Relaxed surfaces of Mg8V5O16 (P1)

Miller indices refer to the conventional cell with roughly a = 6.0 Å, b = 6.1 Å, c = 10.3 Å, alpha = 73.8°, beta = 73.6°, gamma = 60.1°. A slab's termination, or an adsorbate's site, needn't be the most stable one. Unless it was free, the lattice is the bulk crystal's, which may come from another functional.

A (112) slab with H added as an adsorbate (1 H, 32 Mg, 64 O and 20 V atoms, net moment 1 μB), relaxed in r2SCAN+U with the first 30 atoms held:
117
Lattice="5.9606 0 0 -0.21 23.744 0 0 0 21.8805" pbc="T T F"
O 5.885 2.682 6.415
O 5.779 14.553 6.416
O 5.885 8.431 6.511
O 5.777 20.303 6.512
O 5.906 0.001 6.578
V 1.4 1.228 6.637
O 2.905 5.666 6.608
O 2.903 8.368 6.626
O 5.8 11.872 6.58
V 1.292 13.103 6.638
O 2.803 17.538 6.608
O 2.796 20.239 6.625
O 2.937 0.055 6.679
V 4.462 1.222 6.667
O 2.913 2.761 6.663
Mg 4.424 4.19 6.734
O 5.888 5.664 6.658
V 1.407 7.242 6.678
V 4.401 7.246 6.68
O 2.831 11.926 6.678
V 4.355 13.091 6.668
O 2.807 14.633 6.663
Mg 4.321 16.06 6.735
O 5.786 17.536 6.658
V 1.298 19.116 6.678
V 4.291 19.116 6.68
Mg 1.389 4.186 6.751
Mg 1.287 16.06 6.75
Mg 5.848 10.118 7.627
Mg 5.743 21.991 7.626
O 1.603 1.206 8.617
O 4.277 1.242 8.617
Mg 2.857 8.724 8.611
O 1.5 13.075 8.623
O 4.182 13.117 8.624
Mg 2.743 20.605 8.608
Mg 2.898 5.726 8.719
Mg 5.871 5.744 8.715
O 1.465 7.132 8.672
O 4.319 7.144 8.672
V 2.866 11.665 8.705
Mg 2.786 17.604 8.718
Mg 5.766 17.613 8.73
O 1.347 19.014 8.681
O 4.203 19.024 8.677
V 2.747 23.553 8.705
Mg 2.92 2.756 8.781
O 1.46 4.291 8.807
O 4.336 4.303 8.797
O 1.495 10.254 8.78
O 4.206 10.274 8.752
Mg 2.797 14.615 8.803
O 1.365 16.179 8.803
O 4.235 16.178 8.798
O 1.378 22.135 8.782
O 4.085 22.163 8.753
Mg 5.919 1.324 9.663
Mg 5.826 13.199 9.689
O 5.872 5.751 10.746
Mg 1.372 7.309 10.703
Mg 4.396 7.326 10.699
O 2.893 8.762 10.736
O 2.809 11.618 10.705
Mg 1.224 19.214 10.697
Mg 4.262 19.214 10.705
O 2.759 20.659 10.743
O 2.66 23.53 10.71
O 2.891 2.949 10.795
V 1.423 4.241 10.815
V 4.359 4.251 10.826
O 2.88 5.778 10.808
O 5.864 8.774 10.79
V 1.325 10.239 10.788
V 4.365 10.308 10.762
O 5.763 11.604 10.818
O 2.861 14.802 10.846
V 1.287 16.127 10.824
V 4.251 16.103 10.772
O 2.753 17.654 10.817
O 5.689 17.659 10.804
O 5.726 20.679 10.795
V 1.189 22.139 10.782
V 4.223 22.207 10.76
O 5.629 23.495 10.813
O 5.867 2.868 10.89
O 5.795 14.794 10.879
Mg 2.915 1.364 12.01
Mg 3.026 13.147 12.007
O 4.407 10.148 12.694
O 4.27 22.059 12.708
V 5.902 2.714 12.76
O 1.248 4.357 12.764
O 4.488 4.4 12.756
Mg 2.886 5.768 12.849
Mg 5.855 5.865 12.842
Mg 5.833 8.707 12.833
Mg 2.85 8.819 12.834
O 1.276 10.128 12.759
Mg -0.073 11.718 12.846
V 0.211 14.524 12.8
Mg 5.69 20.625 12.835
Mg 2.71 20.757 12.838
O 1.136 22.063 12.762
Mg 5.715 23.616 12.83
O 1.393 7.255 12.862
O 4.356 7.273 12.867
O 1.163 16.312 12.857
O 4.227 16.375 12.929
Mg 2.686 17.762 12.858
Mg 5.726 17.777 12.873
O 1.242 19.198 12.867
O 4.212 19.18 12.879
O 1.237 1.498 13
O 4.617 1.537 13.006
O 1.368 13.2 13.028
O 4.687 13.43 13.031
H 3.969 15.533 13.335

A (112) slab with H added as an adsorbate (1 H, 32 Mg, 64 O and 20 V atoms, net moment 1 μB), relaxed in r2SCAN+U with the first 30 atoms held:
117
Lattice="5.9606 0 0 -0.21 23.744 0 0 0 21.8805" pbc="T T F"
O 5.885 2.682 6.415
O 5.779 14.553 6.416
O 5.885 8.431 6.511
O 5.777 20.303 6.512
O 5.906 0.001 6.578
V 1.4 1.228 6.637
O 2.905 5.666 6.608
O 2.903 8.368 6.626
O 5.8 11.872 6.58
V 1.292 13.103 6.638
O 2.803 17.538 6.608
O 2.796 20.239 6.625
O 2.937 0.055 6.679
V 4.462 1.222 6.667
O 2.913 2.761 6.663
Mg 4.424 4.19 6.734
O 5.888 5.664 6.658
V 1.407 7.242 6.678
V 4.401 7.246 6.68
O 2.831 11.926 6.678
V 4.355 13.091 6.668
O 2.807 14.633 6.663
Mg 4.321 16.06 6.735
O 5.786 17.536 6.658
V 1.298 19.116 6.678
V 4.291 19.116 6.68
Mg 1.389 4.186 6.751
Mg 1.287 16.06 6.75
Mg 5.848 10.118 7.627
Mg 5.743 21.991 7.626
O 1.605 1.206 8.618
O 4.279 1.244 8.618
Mg 2.853 8.726 8.61
O 1.497 13.077 8.622
O 4.181 13.111 8.619
Mg 2.747 20.599 8.609
Mg 2.895 5.727 8.719
Mg 5.868 5.743 8.716
O 1.461 7.136 8.672
O 4.315 7.148 8.673
V 2.852 11.677 8.706
Mg 2.794 17.599 8.72
Mg 5.771 17.613 8.727
O 1.358 19.01 8.675
O 4.206 19.025 8.674
V 2.75 23.546 8.707
Mg 2.92 2.751 8.781
O 1.458 4.295 8.807
O 4.334 4.307 8.798
O 1.489 10.255 8.787
O 4.204 10.274 8.766
Mg 2.813 14.623 8.796
O 1.368 16.168 8.808
O 4.241 16.183 8.804
O 1.383 22.134 8.782
O 4.089 22.163 8.755
Mg 5.921 1.314 9.665
Mg 5.819 13.211 9.689
O 5.867 5.757 10.747
Mg 1.362 7.309 10.7
Mg 4.385 7.324 10.7
O 2.877 8.769 10.739
O 2.779 11.629 10.717
Mg 1.249 19.192 10.702
Mg 4.28 19.203 10.701
O 2.774 20.651 10.74
O 2.668 23.523 10.713
O 2.889 2.948 10.797
V 1.422 4.24 10.814
V 4.356 4.249 10.826
O 2.876 5.783 10.808
O 5.849 8.784 10.793
V 1.303 10.245 10.791
V 4.343 10.312 10.756
O 5.746 11.617 10.828
O 2.852 14.792 10.807
V 1.29 16.112 10.821
V 4.262 16.108 10.811
O 2.75 17.636 10.815
O 5.727 17.666 10.764
O 5.741 20.671 10.797
V 1.198 22.126 10.787
V 4.23 22.195 10.768
O 5.637 23.487 10.819
O 5.866 2.866 10.891
O 5.822 14.769 10.902
Mg 2.916 1.355 12.004
Mg 2.938 13.201 11.963
O 4.38 10.138 12.69
O 4.284 22.042 12.711
V 5.9 2.703 12.761
O 1.246 4.362 12.762
O 4.484 4.399 12.757
Mg 2.88 5.763 12.848
Mg 5.849 5.863 12.84
Mg 5.817 8.708 12.834
Mg 2.827 8.818 12.831
O 1.246 10.158 12.776
Mg 5.783 11.712 12.837
O 1.177 16.3 12.813
O 4.382 16.288 12.809
Mg 5.756 17.78 12.834
Mg 5.712 20.607 12.837
Mg 2.727 20.715 12.839
O 1.153 22.052 12.765
Mg 5.725 23.598 12.832
O 1.381 7.266 12.862
O 4.345 7.273 12.869
V 5.665 14.778 12.883
Mg 2.76 17.661 12.857
O 1.279 19.177 12.864
O 4.234 19.163 12.876
O 1.239 1.497 13.001
O 4.617 1.53 13.006
O 1.259 13.293 13.116
O 4.556 13.314 13.085
H 1.626 13.379 14.002

A (112) slab with H added as an adsorbate (1 H, 32 Mg, 64 O and 20 V atoms, net moment 1 μB), relaxed in r2SCAN+U with the first 30 atoms held:
117
Lattice="5.9606 0 0 -0.21 23.744 0 0 0 21.8805" pbc="T T F"
O 1.269 1.487 6.436
O 4.635 1.502 6.415
O 1.166 13.355 6.436
O 4.532 13.379 6.415
Mg 2.914 5.703 6.506
Mg 5.885 5.825 6.504
O 1.445 7.229 6.474
O 4.395 7.241 6.48
Mg -0.075 8.704 6.503
Mg 2.906 8.824 6.49
Mg -0.09 11.697 6.527
Mg 2.81 17.577 6.506
Mg 5.779 17.697 6.504
O 1.341 19.1 6.474
O 4.29 19.115 6.48
Mg -0.18 20.576 6.503
Mg 2.802 20.696 6.49
Mg -0.199 23.57 6.527
V 5.916 2.675 6.641
O 1.281 4.343 6.632
O 4.464 10.138 6.599
O 1.332 10.159 6.581
V 5.816 14.547 6.642
O 1.172 16.211 6.63
O 1.226 22.032 6.58
O 4.359 22.011 6.599
O 4.494 4.383 6.657
O 4.387 16.26 6.659
Mg 2.955 1.295 7.475
Mg 2.85 13.167 7.475
O 5.884 2.866 8.512
O -0.053 8.755 8.549
O 5.792 11.576 8.546
O 5.789 14.725 8.509
O -0.193 23.489 8.517
O 2.91 2.932 8.62
V 1.443 4.234 8.573
V 4.378 4.242 8.57
O 5.894 5.743 8.636
O 2.902 5.773 8.571
Mg 1.409 7.288 8.645
Mg 4.425 7.304 8.649
O 2.933 8.757 8.622
V 1.35 10.216 8.575
V 4.399 10.27 8.58
O 2.815 14.804 8.603
V 1.346 16.101 8.569
V 4.283 16.112 8.567
O 2.802 17.631 8.568
O 5.798 17.613 8.63
Mg 1.305 19.168 8.639
Mg 4.313 19.174 8.638
O -0.171 20.635 8.552
O 2.802 20.584 8.614
V 1.274 22.108 8.563
V 4.316 22.114 8.576
O 2.822 11.599 8.694
O 2.791 23.443 8.663
Mg -0.011 1.266 9.673
Mg -0.1 13.151 9.695
Mg 2.932 2.768 10.61
O 1.472 4.298 10.595
O 4.341 4.31 10.609
O 1.52 10.25 10.608
Mg 2.853 14.618 10.595
O 1.383 16.161 10.579
O 4.258 16.177 10.592
Mg 2.815 17.597 10.649
O 1.427 22.114 10.618
O 4.183 22.124 10.624
Mg 2.906 5.734 10.658
Mg 5.883 5.754 10.664
O 1.477 7.139 10.71
O 4.328 7.151 10.708
O 4.229 10.29 10.65
V 2.911 11.642 10.682
O 1.553 13.056 10.737
Mg 5.795 17.624 10.654
O 1.386 19.004 10.712
O 4.238 19.011 10.707
Mg 2.804 20.582 10.741
V 2.797 23.49 10.698
O 1.599 1.232 10.817
O 4.332 1.288 10.818
Mg 2.876 8.711 10.78
O 4.223 13.105 10.756
Mg -0.067 10.141 11.831
Mg -0.168 21.985 11.803
Mg 1.389 4.202 12.632
Mg 4.407 4.202 12.641
Mg 1.309 16.057 12.612
Mg 4.35 16.055 12.615
V 1.397 1.307 12.677
V 4.603 1.296 12.674
O 5.883 5.682 12.733
V 1.398 7.229 12.715
V 4.401 7.235 12.709
O 2.888 11.949 12.66
V 1.361 13.119 12.712
V 4.428 13.116 12.705
O 2.839 14.641 12.708
O 5.802 17.544 12.722
V 1.314 19.101 12.703
V 4.306 19.101 12.698
O 2.89 2.745 12.762
O 2.9 5.666 12.783
O 2.898 8.352 12.794
O -0.095 11.894 12.834
O 2.82 17.549 12.774
O 2.811 20.259 12.786
O 5.881 8.422 12.883
O -0.169 20.284 12.9
O -0.149 23.73 12.894
O 2.823 23.729 12.851
O 5.879 2.749 12.991
O 5.83 14.574 12.958
H 2.817 22.857 13.266

A (112) slab (32 Mg, 64 O and 20 V atoms), relaxed in r2SCAN+U with the first 30 atoms held:
116
Lattice="5.9606 0 0 -0.21 23.744 0 0 0 21.8805" pbc="T T F"
O 1.269 1.487 6.436
O 4.635 1.502 6.415
O 1.166 13.355 6.436
O 4.532 13.379 6.415
Mg 2.914 5.703 6.506
Mg 5.885 5.825 6.504
O 1.445 7.229 6.474
O 4.395 7.241 6.48
Mg -0.075 8.704 6.503
Mg 2.906 8.824 6.49
Mg -0.09 11.697 6.527
Mg 2.81 17.577 6.506
Mg 5.779 17.697 6.504
O 1.341 19.1 6.474
O 4.29 19.115 6.48
Mg -0.18 20.576 6.503
Mg 2.802 20.696 6.49
Mg -0.199 23.57 6.527
V 5.916 2.675 6.641
O 1.281 4.343 6.632
O 4.464 10.138 6.599
O 1.332 10.159 6.581
V 5.816 14.547 6.642
O 1.172 16.211 6.63
O 1.226 22.032 6.58
O 4.359 22.011 6.599
O 4.494 4.383 6.657
O 4.387 16.26 6.659
Mg 2.955 1.295 7.475
Mg 2.85 13.167 7.475
O 5.88 2.865 8.511
O -0.056 8.754 8.547
O 5.791 11.576 8.546
O 5.79 14.723 8.508
O -0.133 20.618 8.55
O 5.724 23.467 8.532
O 2.905 2.938 8.616
V 1.435 4.238 8.57
V 4.374 4.246 8.568
O 5.887 5.745 8.633
O 2.896 5.774 8.569
Mg 1.404 7.293 8.642
Mg 4.42 7.309 8.646
O 2.93 8.755 8.62
V 1.35 10.218 8.574
V 4.398 10.271 8.58
O 2.817 14.801 8.602
V 1.348 16.099 8.569
V 4.285 16.111 8.567
O 2.806 17.633 8.568
O 5.802 17.607 8.63
Mg 1.318 19.164 8.642
Mg 4.334 19.176 8.647
O 2.837 20.612 8.619
V 1.278 22.101 8.573
V 4.326 22.122 8.59
O 2.821 11.598 8.692
O 2.75 23.47 8.701
Mg 0.006 1.271 9.666
Mg -0.101 13.152 9.695
Mg 2.932 2.784 10.601
O 1.452 4.305 10.586
O 4.325 4.318 10.608
O 1.514 10.246 10.605
O 4.226 10.283 10.647
Mg 2.855 14.613 10.592
O 1.387 16.153 10.577
O 4.262 16.167 10.589
O 1.429 22.117 10.631
O 4.175 22.126 10.628
Mg 2.891 5.741 10.654
Mg 5.864 5.762 10.661
O 1.463 7.142 10.71
O 4.315 7.153 10.708
V 2.908 11.64 10.682
O 1.552 13.05 10.736
Mg 2.822 17.591 10.651
Mg 5.801 17.619 10.655
O 1.394 18.998 10.71
O 4.246 19.004 10.706
V 2.807 23.496 10.728
O 1.608 1.247 10.806
O 4.357 1.306 10.808
Mg 2.869 8.714 10.777
O 4.222 13.096 10.756
Mg 2.802 20.578 10.771
Mg -0.072 10.136 11.827
Mg -0.167 21.946 11.8
Mg 1.344 4.218 12.611
Mg 4.357 4.201 12.647
Mg 1.314 16.042 12.611
Mg 4.353 16.041 12.614
V 4.565 1.188 12.65
V 1.439 1.334 12.663
O 2.824 2.806 12.747
O 5.854 5.666 12.734
V 1.391 7.232 12.713
V 4.385 7.236 12.71
O 2.886 11.935 12.658
V 1.359 13.107 12.712
V 4.425 13.105 12.705
O 2.842 14.623 12.706
O -0.153 17.521 12.722
V 1.321 19.076 12.712
V 4.313 19.077 12.707
O 0.033 0.02 12.818
O 3.117 0.197 12.847
O 2.872 5.68 12.779
O 2.885 8.356 12.792
O -0.097 11.881 12.834
O 2.824 17.517 12.771
O 2.818 20.206 12.791
O 5.867 8.416 12.885
O -0.162 20.262 12.896
O 5.759 2.675 12.973
O -0.127 14.557 12.955
